Relaxed structures from a DFT study of these cases:
- an O vacancy with added F near the interface of Al2O3 on Si(001)
- an O vacancy near the interface of Al2O3 on Si(001)

They can include metastable forms and reference structures, such as a clean host or a free molecule. Learned potentials proposed many of the starting structures, and made any amorphous part.

A periodic cell (Al54FH4O92Si104, charge -1), relaxed in r2SCAN:
255
Lattice="10.8885 0 0 0 10.8885 0 0.0498 0.3116 31.9149" pbc="T T T"
O 1.444 4.247 0.028
O 4.031 7.094 0.099
Si 8.363 2.579 0.547
Si 0.23 5.297 0.522
Si 5.101 5.922 0.529
Si 6 10.429 0.493
Si 7.733 8.764 0.632
Si 10.691 0.438 0.678
Si 2.557 3.192 0.685
Si 3.038 8.255 0.71
Si 6.862 1.337 1.839
Si 1.378 6.963 1.802
Si 6.802 6.975 1.832
Si 1.429 1.551 1.947
Si 9.561 4.165 1.87
Si 9.49 9.696 1.878
Si 4.1 4.341 1.976
Si 4.308 9.679 1.997
Si 5.511 2.842 3.148
Si 2.839 0.159 3.228
Si 8.203 5.593 3.156
Si 0.032 8.316 3.17
Si 8.204 0.136 3.345
Si 0.006 2.856 3.315
Si 2.704 5.661 3.307
Si 5.541 8.269 3.368
Si 6.855 4.221 4.537
Si 1.416 9.678 4.546
Si 4.153 1.54 4.595
Si 1.38 4.249 4.639
Si 9.555 6.959 4.558
Si 9.567 1.502 4.677
Si 4.105 6.96 4.669
Si 6.878 9.642 4.704
Si 5.493 5.564 5.946
Si 0.073 0.13 5.962
Si 5.487 0.16 5.986
Si 2.77 2.879 5.965
Si 8.195 2.896 5.969
Si 0.018 5.614 5.968
Si 2.749 8.341 5.975
Si 8.245 8.286 6.012
Si 1.415 1.503 7.334
Si 6.852 1.526 7.341
Si 4.136 4.229 7.322
Si 9.559 4.246 7.338
Si 6.848 6.924 7.338
Si 1.398 6.969 7.331
Si 4.111 9.686 7.344
Si 9.609 9.672 7.338
Si 2.757 0.144 8.715
Si 8.24 0.16 8.679
Si 0.038 2.868 8.687
Si 5.483 2.882 8.693
Si 2.78 5.599 8.671
Si 8.21 5.587 8.714
Si 0.059 8.326 8.705
Si 5.485 8.31 8.687
Si 4.13 1.514 10.04
Si 1.416 4.238 10.025
Si 9.574 6.98 10.043
Si 6.871 9.686 10.026
Si 9.574 1.512 10.087
Si 6.851 4.22 10.068
Si 4.134 6.94 10.067
Si 1.392 9.676 10.095
Si 5.535 0.187 11.375
Si 2.762 2.861 11.387
Si 0.057 5.617 11.364
Si 5.529 5.599 11.435
Si 2.76 8.295 11.423
Si 8.223 8.342 11.409
Si 0.026 0.14 11.477
Si 8.184 2.858 11.45
Si 4.178 4.166 12.725
Si 9.56 4.295 12.705
Si 4.184 9.693 12.673
Si 1.41 1.531 12.796
Si 1.383 6.937 12.793
Si 6.913 6.979 12.797
Si 6.843 1.483 12.865
Si 9.509 9.687 12.857
Si 2.817 5.508 14.021
Si 10.835 2.913 14.059
Si 5.519 8.385 14.072
Si 2.864 11.011 14.059
Si 5.515 2.896 14.22
Si 8.274 5.617 14.17
Si 10.872 8.29 14.17
Si 8.175 0.164 14.314
Si 4.158 6.952 15.273
Si 1.416 4.189 15.363
Si 1.427 9.706 15.361
Si 6.98 4.207 15.542
Si 4.123 1.48 15.571
Si 9.428 1.755 15.577
Si 9.601 6.924 15.678
Si 6.761 9.614 15.684
Si 0.424 0.651 16.382
Si 2.156 2.288 16.558
Si 5.736 5.861 16.616
Si 2.664 8.148 16.596
Si 0.497 5.798 16.76
Si 7.973 8.065 17.031
Si 5.476 0.239 17.105
Si 8.708 3.567 17.071
O 1.565 7.035 17.136
O 6.836 6.892 17.349
F 7 0.996 17.54
H 4.932 5.284 17.718
H 0.194 0.34 17.83
O 3.587 8.748 17.782
O 2.195 2.358 18.23
O 0.516 5.089 18.249
O 8.518 8.739 18.397
O 8.081 3.17 18.545
O 5.103 0.387 18.727
Al 1.099 3.623 19.24
Al 1.604 0.848 19.26
O 1.504 10.019 19.3
Al 7.067 0.921 19.4
Al 3.709 8.293 19.444
O 8.801 0.598 19.63
O 2.541 4.65 19.629
O 5.4 7.611 19.615
O 0.351 2.061 19.694
Al 1.177 6.038 19.763
O 5.487 4.656 19.86
O 7.927 5.602 19.853
Al 8.644 9.634 19.924
Al 6.271 6.168 20.003
O 2.251 7.473 20.009
O 10.697 7.192 20.119
Al 7.514 3.762 20.156
O 6.889 10.174 20.28
Al 4.435 0.228 20.428
O 6.514 2.231 20.381
Al 0.851 8.77 20.358
O 2.878 1.054 20.51
Al 9.831 1.623 20.629
Al 3.946 4.404 20.591
O 0.301 4.657 20.592
Al 9.115 6.627 20.694
O 4.273 9.415 20.698
O 10.164 9.61 20.814
Al 6.007 8.735 20.953
O 8.066 8.108 21.078
O 9.033 3.132 21.176
O 4.127 3.021 21.666
O 6.118 6.586 21.78
O 5.187 0.704 21.986
O 3.421 5.483 22.012
O 10.6 0.929 22.051
Al 2.803 1.884 22.067
Al 5.827 2.468 22.118
O 6.903 4.029 22.08
Al 10.415 4.431 22.137
O 1.374 9.201 22.119
O 9.072 5.693 22.234
O 1.522 3.089 22.407
Al 10.643 10.031 22.514
Al 4.663 6.461 22.746
O 6.208 9.127 22.733
Al 8.201 8.433 22.878
Al 6.654 10.915 22.936
O 7.352 1.651 22.955
Al 8.316 3.102 22.973
Al 2.172 4.631 22.967
O 0.715 5.591 23.058
Al 7.218 5.565 23.089
O 9.989 8.296 23.184
O 2.169 0.866 23.342
O 3.981 7.955 23.263
O 8.337 10.2 23.269
Al 2.423 8.754 23.41
Al 0.423 1.813 23.505
O 10.061 3.169 23.451
Al 10.899 6.979 23.94
O 5.282 2.719 23.999
O 5.483 5.57 23.998
O 7.65 7.142 23.956
O 7.946 4.343 24.312
Al 4.974 9.16 24.283
O 10.749 10.802 24.251
O 2.985 4.128 24.435
O 5.727 10.803 24.533
O 1.461 7.823 24.574
Al 4.746 4.205 24.713
O 3.19 9.729 24.747
Al 9.135 10.466 24.843
Al 2.126 0.43 25.091
Al 5.062 1.403 25.109
O 1.029 2.051 25.3
O 10.249 6.153 25.358
Al 8.868 5.057 25.59
Al 7.398 7.668 25.64
O 3.432 1.556 25.711
O 5.71 8.274 25.652
O 8.555 9.032 25.717
Al 2.309 3.151 25.851
O 8.556 0.595 26.195
Al 2.006 8.439 26.188
O 7.72 6.094 26.449
O 1.422 10.215 26.442
O 4.493 4.338 26.494
O 5.866 2.001 26.579
O 1.845 4.904 26.563
O 9.869 4.221 26.813
O 3.469 7.431 26.762
Al 0.279 5.746 26.911
Al 3.391 5.698 27.064
Al 7.354 1.363 27.181
O 0.801 7.52 27.18
Al 5.186 8.105 27.422
Al 8.224 9.745 27.373
O 2.731 2.887 27.736
Al 4.721 2.86 27.685
O 7.24 8.287 27.698
Al 0.4 10.858 27.745
Al 9.669 2.977 27.994
O 9.932 9.719 27.973
O 7.958 2.648 28.175
Al 7.612 6.587 28.173
O 7.049 10.884 28.226
O 10.608 1.517 28.337
O 5.649 6.534 28.264
O 4.676 9.424 28.378
O 9.434 6.886 28.53
Al 10.646 8.127 28.483
O 0.51 5.229 28.682
O 4.423 1.35 28.784
O 3.313 5.274 28.849
Al 1.9 4.193 28.862
O 1.791 10.937 28.932
Al 2.694 1.539 28.951
O 5.598 3.771 28.962
Al 5.448 10.75 29.122
O 7.956 5.223 29.295
Al 4.997 5.394 29.419
Al 7.282 3.634 29.531
Al 9.809 5.409 29.618
O 9.899 3.514 29.682
O 1.635 2.692 29.89
O 0.571 8.57 29.888
Al 10.842 2.074 30.182
Al 1.399 9.938 30.375
O 5.7 10.915 30.839
O 0.387 0.424 31.026
O 5.526 5.554 31.034
O 7.531 3.156 31.152
O 10.286 6.018 31.165
H 8.199 8.704 31.159
H 3.423 2.886 31.516
O 2.626 9.62 31.494
O 9.782 1.985 31.877

A periodic cell (Al54FH4O92Si104, net moment 1 μB), relaxed in r2SCAN:
255
Lattice="10.8885 0 0 0 10.8885 0 0.0498 0.3116 31.9149" pbc="T T T"
O 1.461 4.256 0.018
O 4.041 7.098 0.101
Si 8.37 2.581 0.549
Si 0.242 5.301 0.516
Si 5.111 5.925 0.529
Si 6.008 10.436 0.49
Si 7.742 8.772 0.631
Si 10.698 0.438 0.681
Si 2.57 3.199 0.681
Si 3.047 8.259 0.707
Si 6.869 1.342 1.841
Si 1.387 6.968 1.799
Si 6.813 6.98 1.829
Si 1.44 1.557 1.943
Si 9.573 4.17 1.866
Si 9.496 9.7 1.883
Si 4.109 4.347 1.978
Si 4.316 9.685 1.993
Si 5.522 2.848 3.149
Si 2.85 0.167 3.224
Si 8.216 5.6 3.151
Si 0.043 8.321 3.169
Si 8.213 0.144 3.347
Si 0.018 2.863 3.312
Si 2.714 5.669 3.305
Si 5.551 8.276 3.364
Si 6.868 4.229 4.535
Si 1.428 9.685 4.542
Si 4.164 1.547 4.594
Si 1.391 4.255 4.637
Si 9.567 6.965 4.557
Si 9.578 1.511 4.675
Si 4.116 6.968 4.665
Si 6.887 9.649 4.703
Si 5.506 5.573 5.941
Si 0.085 0.138 5.958
Si 5.499 0.168 5.985
Si 2.782 2.887 5.962
Si 8.209 2.906 5.969
Si 0.031 5.622 5.966
Si 8.257 8.293 6.009
Si 2.761 8.351 5.972
Si 1.427 1.51 7.33
Si 6.865 1.536 7.337
Si 4.149 4.239 7.317
Si 9.574 4.256 7.339
Si 6.859 6.932 7.333
Si 1.411 6.978 7.328
Si 4.122 9.694 7.343
Si 9.621 9.681 7.333
Si 2.769 0.153 8.712
Si 8.253 0.169 8.674
Si 0.052 2.876 8.686
Si 5.497 2.893 8.687
Si 2.795 5.608 8.667
Si 8.222 5.6 8.713
Si 0.073 8.337 8.7
Si 5.498 8.317 8.684
Si 4.143 1.525 10.032
Si 1.431 4.247 10.022
Si 9.586 6.997 10.042
Si 6.882 9.697 10.018
Si 9.588 1.518 10.084
Si 6.865 4.232 10.063
Si 4.148 6.948 10.064
Si 1.406 9.683 10.092
Si 5.542 0.193 11.365
Si 2.779 2.869 11.383
Si 8.196 2.867 11.443
Si 0.071 5.629 11.356
Si 5.546 5.609 11.433
Si 2.775 8.304 11.421
Si 8.233 8.361 11.408
Si 0.042 0.149 11.475
Si 4.194 4.176 12.723
Si 9.573 4.306 12.694
Si 4.195 9.704 12.671
Si 1.431 1.535 12.79
Si 1.399 6.941 12.786
Si 6.921 7 12.792
Si 6.851 1.489 12.85
Si 9.525 9.701 12.862
Si 10.87 2.94 14.039
Si 2.835 5.52 14.019
Si 5.531 8.405 14.075
Si 2.875 11.014 14.063
Si 5.502 2.867 14.212
Si 8.299 5.642 14.154
Si 10.889 8.292 14.163
Si 8.153 0.164 14.313
Si 4.157 6.98 15.27
Si 1.452 4.187 15.367
Si 1.439 9.701 15.36
Si 9.501 1.712 15.531
Si 6.913 4.28 15.483
Si 4.124 1.469 15.598
Si 9.612 6.945 15.675
Si 6.761 9.625 15.706
Si 0.458 0.631 16.409
Si 2.17 2.287 16.589
Si 5.714 5.905 16.631
Si 2.668 8.157 16.609
Si 0.523 5.804 16.751
Si 8.523 3.396 16.945
Si 7.986 8.078 17.036
Si 5.466 0.231 17.144
O 1.58 7.025 17.149
O 6.858 6.894 17.331
F 6.96 1.036 17.582
H 4.937 5.294 17.73
H 0.153 0.318 17.837
O 3.589 8.754 17.794
O 0.448 5.053 18.212
O 2.188 2.354 18.256
O 8.525 8.742 18.402
O 8.157 3.255 18.501
O 5.1 0.34 18.774
Al 1.581 0.841 19.283
Al 1.053 3.618 19.253
O 1.491 10.013 19.284
Al 3.714 8.261 19.45
Al 7.001 0.839 19.471
O 8.755 0.581 19.642
O 2.491 4.656 19.621
O 5.409 7.604 19.584
O 0.31 2.046 19.673
O 5.431 4.669 19.842
Al 1.149 6.036 19.758
O 7.91 5.592 19.861
Al 8.636 9.603 19.949
Al 6.25 6.151 20.008
O 2.236 7.462 19.993
O 10.681 7.194 20.107
Al 7.554 3.755 20.163
O 6.527 2.253 20.339
O 6.879 10.114 20.318
Al 0.848 8.768 20.36
O 2.84 1.032 20.538
Al 4.375 11.063 20.467
Al 9.808 1.593 20.637
Al 3.905 4.408 20.585
O 0.242 4.666 20.568
Al 9.117 6.598 20.711
O 4.253 9.361 20.734
O 10.165 9.613 20.814
Al 5.997 8.669 20.996
O 8.082 8.082 21.096
O 9.03 3.112 21.169
O 4.108 3.014 21.644
O 6.088 6.626 21.768
O 5.202 0.697 21.953
O 10.608 0.922 22.045
O 3.406 5.486 22.006
Al 2.761 1.913 22.069
Al 5.818 2.471 22.095
O 6.897 4.038 22.062
O 1.375 9.203 22.118
Al 10.437 4.408 22.154
O 9.07 5.662 22.243
O 1.486 3.13 22.373
Al 10.637 10.026 22.52
Al 4.647 6.457 22.754
O 6.206 9.119 22.757
O 7.346 1.65 22.921
Al 8.206 8.427 22.895
Al 6.655 10.909 22.931
Al 8.307 3.101 22.974
Al 2.167 4.644 22.98
O 0.711 5.601 23.055
Al 7.218 5.558 23.102
O 9.993 8.295 23.191
O 3.973 7.944 23.283
O 8.342 10.202 23.254
O 2.15 0.903 23.353
Al 2.423 8.759 23.417
Al 0.395 1.782 23.539
O 10.049 3.148 23.458
O 5.279 2.713 23.979
O 5.483 5.554 23.982
Al 10.899 6.982 23.956
O 7.647 7.132 23.961
O 10.732 10.821 24.249
O 7.936 4.33 24.315
Al 4.973 9.164 24.291
O 2.985 4.108 24.423
O 5.735 10.811 24.528
O 1.459 7.833 24.583
Al 4.744 4.194 24.712
O 3.201 9.762 24.717
Al 9.119 10.474 24.843
Al 2.147 0.44 25.103
Al 5.07 1.408 25.107
O 1.027 2.048 25.32
O 10.241 6.146 25.359
Al 8.861 5.048 25.595
O 3.441 1.569 25.721
Al 7.391 7.664 25.651
O 5.702 8.271 25.656
O 8.541 9.036 25.705
Al 2.302 3.161 25.863
O 8.552 0.603 26.19
Al 1.99 8.427 26.209
O 7.712 6.084 26.449
O 1.429 10.209 26.436
O 4.481 4.337 26.489
O 1.841 4.916 26.532
O 5.873 2.015 26.573
O 9.865 4.213 26.815
O 3.461 7.431 26.768
Al 0.274 5.733 26.915
Al 3.377 5.696 27.069
Al 7.352 1.366 27.184
O 0.789 7.51 27.187
Al 5.178 8.101 27.426
Al 8.219 9.743 27.37
O 2.718 2.897 27.747
Al 4.716 2.859 27.683
O 7.244 8.278 27.688
Al 0.4 10.854 27.742
Al 9.669 2.971 28
O 9.93 9.714 27.962
O 7.958 2.642 28.185
Al 7.608 6.578 28.176
O 7.044 10.88 28.218
O 10.608 1.51 28.341
O 5.647 6.533 28.266
O 4.675 9.42 28.384
O 9.431 6.876 28.531
Al 10.635 8.123 28.489
O 0.514 5.215 28.681
O 4.419 1.347 28.774
Al 1.901 4.186 28.908
O 3.308 5.274 28.854
O 1.79 10.931 28.928
Al 2.691 1.534 28.951
O 5.593 3.769 28.961
Al 5.446 10.749 29.122
O 7.955 5.216 29.298
Al 4.995 5.393 29.421
Al 7.275 3.63 29.536
Al 9.808 5.401 29.62
O 9.904 3.508 29.687
O 1.638 2.677 29.911
O 0.565 8.57 29.889
Al 10.84 2.063 30.186
Al 1.4 9.933 30.374
O 5.706 10.925 30.837
O 0.388 0.416 31.031
O 5.529 5.551 31.035
O 7.534 3.155 31.157
O 10.294 6.017 31.162
H 8.214 8.711 31.16
H 3.443 2.896 31.517
O 2.632 9.62 31.49
O 9.787 1.982 31.883

A periodic cell (Al54FH4O92Si104, net moment 1 μB), relaxed in r2SCAN:
255
Lattice="10.8885 0 0 0 10.8885 0 0.0498 0.3116 31.9149" pbc="T T T"
O 1.451 4.252 0.023
O 4.032 7.099 0.1
Si 8.366 2.583 0.545
Si 0.236 5.301 0.517
Si 5.103 5.926 0.526
Si 6.001 10.436 0.487
Si 7.733 8.77 0.633
Si 10.693 0.441 0.677
Si 2.562 3.197 0.685
Si 3.04 8.261 0.707
Si 6.862 1.344 1.836
Si 1.379 6.969 1.8
Si 6.802 6.98 1.832
Si 1.429 1.557 1.947
Si 9.563 4.172 1.867
Si 9.489 9.702 1.879
Si 4.102 4.349 1.976
Si 4.308 9.687 1.993
Si 5.513 2.85 3.147
Si 2.84 0.166 3.225
Si 8.204 5.599 3.155
Si 0.033 8.322 3.168
Si 8.204 0.146 3.344
Si 0.007 2.864 3.313
Si 2.706 5.67 3.305
Si 5.54 8.278 3.366
Si 6.856 4.228 4.538
Si 1.416 9.685 4.545
Si 4.152 1.549 4.592
Si 1.381 4.258 4.637
Si 9.556 6.967 4.556
Si 9.565 1.512 4.676
Si 4.104 6.97 4.668
Si 6.878 9.652 4.702
Si 5.491 5.573 5.944
Si 0.071 0.138 5.959
Si 5.486 0.171 5.982
Si 2.769 2.887 5.961
Si 8.194 2.904 5.974
Si 0.019 5.624 5.967
Si 8.244 8.294 6.008
Si 2.748 8.351 5.976
Si 1.412 1.512 7.328
Si 6.848 1.533 7.344
Si 4.132 4.239 7.32
Si 9.559 4.259 7.338
Si 6.845 6.934 7.333
Si 1.396 6.979 7.333
Si 4.112 9.698 7.341
Si 9.606 9.68 7.336
Si 2.755 0.155 8.708
Si 8.231 0.158 8.681
Si 0.035 2.875 8.684
Si 5.479 2.896 8.692
Si 2.776 5.606 8.674
Si 8.207 5.603 8.713
Si 0.056 8.338 8.706
Si 5.483 8.32 8.683
Si 4.125 1.523 10.034
Si 1.407 4.245 10.027
Si 6.867 9.681 10.037
Si 9.565 1.518 10.078
Si 6.847 4.24 10.065
Si 4.133 6.954 10.062
Si 9.566 6.999 10.051
Si 1.394 9.686 10.09
Si 5.521 0.189 11.368
Si 2.755 2.865 11.382
Si 8.174 2.867 11.438
Si 0.044 5.627 11.366
Si 5.53 5.622 11.436
Si 2.761 8.306 11.419
Si 8.212 8.339 11.442
Si 10.905 0.148 11.462
Si 4.172 4.186 12.704
Si 9.536 4.306 12.704
Si 4.177 9.7 12.677
Si 1.396 1.529 12.78
Si 6.828 1.498 12.843
Si 1.379 6.944 12.782
Si 6.895 6.98 12.847
Si 9.516 9.701 12.865
Si 10.859 2.96 14.036
Si 2.821 5.528 14.006
Si 2.83 11.011 14.044
Si 5.528 8.436 14.105
Si 5.445 2.856 14.189
Si 8.265 5.586 14.223
Si 10.874 8.285 14.172
Si 8.134 0.165 14.298
Si 4.148 6.978 15.259
Si 1.447 4.194 15.365
Si 1.444 9.674 15.373
Si 9.532 1.673 15.502
Si 6.829 4.209 15.546
Si 4.093 1.443 15.56
Si 9.582 6.955 15.686
Si 6.735 9.716 15.742
Si 0.469 0.603 16.418
Si 2.164 2.279 16.564
Si 2.658 8.117 16.624
Si 5.678 5.911 16.654
Si 0.497 5.798 16.753
Si 8.098 2.847 17.037
Si 7.951 8.114 17.028
Si 5.008 10.794 17.077
O 1.55 7.008 17.172
O 6.834 6.916 17.306
F 7.185 1.456 17.559
H 0.128 0.323 17.843
H 4.877 5.365 17.765
O 3.571 8.643 17.844
O 2.185 2.354 18.233
O 0.413 5.026 18.198
O 8.507 8.754 18.401
O 8.385 3.427 18.485
O 5.234 0.391 18.723
Al 1.047 3.618 19.24
Al 1.603 0.844 19.271
O 1.496 10.018 19.278
Al 6.993 0.853 19.398
Al 3.724 8.224 19.505
O 8.764 0.601 19.598
O 2.484 4.666 19.594
O 5.432 7.608 19.618
O 0.332 2.04 19.68
Al 1.144 6.04 19.748
O 5.403 4.699 19.82
O 7.919 5.616 19.872
Al 8.643 9.627 19.938
Al 6.255 6.145 20.042
O 2.235 7.455 20.041
O 10.681 7.208 20.086
Al 7.665 3.779 20.153
O 6.602 2.3 20.277
O 6.902 10.149 20.327
Al 4.431 0.199 20.421
Al 0.851 8.777 20.359
O 2.884 1.04 20.502
Al 9.823 1.584 20.628
Al 3.894 4.421 20.568
O 0.257 4.676 20.567
Al 9.123 6.626 20.712
O 4.28 9.393 20.712
O 10.169 9.631 20.808
Al 6.03 8.697 20.987
O 8.083 8.103 21.096
O 9.081 3.121 21.174
O 4.134 3.023 21.616
O 6.113 6.612 21.794
O 5.243 0.729 21.909
O 10.613 0.927 22.047
Al 2.798 1.91 22.048
Al 5.857 2.498 22.047
O 6.935 4.051 22.046
O 3.415 5.489 22.002
Al 10.447 4.422 22.148
O 1.38 9.213 22.114
O 9.089 5.681 22.24
O 1.516 3.124 22.362
Al 10.644 10.032 22.521
O 6.221 9.132 22.748
Al 4.657 6.457 22.758
O 7.373 1.664 22.894
Al 8.214 8.439 22.898
Al 6.675 10.927 22.907
Al 8.331 3.112 22.978
Al 2.178 4.643 22.974
O 0.725 5.603 23.053
Al 7.227 5.569 23.1
O 10.002 8.299 23.18
O 2.176 0.902 23.333
O 3.986 7.956 23.262
O 8.359 10.214 23.252
Al 2.432 8.764 23.408
Al 0.423 1.798 23.52
O 10.073 3.164 23.459
Al 10.909 6.986 23.948
O 5.299 2.724 23.958
O 5.493 5.562 23.991
O 7.66 7.142 23.963
O 10.754 10.818 24.248
O 7.95 4.34 24.31
Al 4.986 9.176 24.277
O 2.997 4.114 24.419
O 5.742 10.827 24.499
O 1.47 7.838 24.575
Al 4.757 4.194 24.706
O 3.212 9.764 24.71
Al 9.138 10.484 24.841
Al 2.159 0.444 25.088
Al 5.083 1.422 25.087
O 1.045 2.052 25.302
O 10.252 6.154 25.355
Al 8.871 5.057 25.592
O 5.712 8.286 25.646
O 3.456 1.575 25.704
Al 7.401 7.675 25.651
O 8.554 9.046 25.7
Al 2.317 3.162 25.854
O 8.564 0.614 26.185
Al 2.002 8.433 26.2
O 7.72 6.091 26.445
O 1.445 10.217 26.432
O 4.49 4.337 26.483
O 1.85 4.917 26.532
O 5.882 2.019 26.561
O 9.874 4.22 26.81
O 3.472 7.434 26.757
Al 0.284 5.739 26.91
Al 3.389 5.699 27.059
Al 7.36 1.372 27.176
O 0.801 7.516 27.181
Al 5.185 8.107 27.416
Al 8.23 9.75 27.366
O 2.728 2.895 27.737
Al 4.726 2.861 27.674
O 7.254 8.284 27.679
Al 0.413 10.86 27.736
Al 9.677 2.976 27.993
O 9.941 9.72 27.955
O 7.965 2.648 28.177
Al 7.616 6.584 28.171
O 7.053 10.886 28.212
O 10.618 1.516 28.332
O 5.656 6.539 28.26
O 4.683 9.424 28.376
O 9.44 6.882 28.525
Al 10.645 8.128 28.482
O 0.521 5.222 28.677
O 4.429 1.351 28.767
O 3.316 5.277 28.844
Al 2.7 1.538 28.946
Al 1.908 4.19 28.889
O 1.798 10.936 28.928
O 5.6 3.774 28.953
Al 5.454 10.752 29.115
O 7.961 5.222 29.294
Al 5.002 5.398 29.414
Al 7.282 3.635 29.529
Al 9.815 5.406 29.614
O 9.909 3.513 29.681
O 1.646 2.685 29.9
O 0.569 8.575 29.886
Al 10.848 2.07 30.18
Al 1.401 9.94 30.372
O 5.705 10.923 30.833
O 0.388 0.424 31.027
O 5.525 5.557 31.031
O 7.534 3.159 31.151
O 10.292 6.019 31.16
H 8.203 8.706 31.162
H 3.432 2.888 31.522
O 2.628 9.624 31.492
O 9.784 1.987 31.879
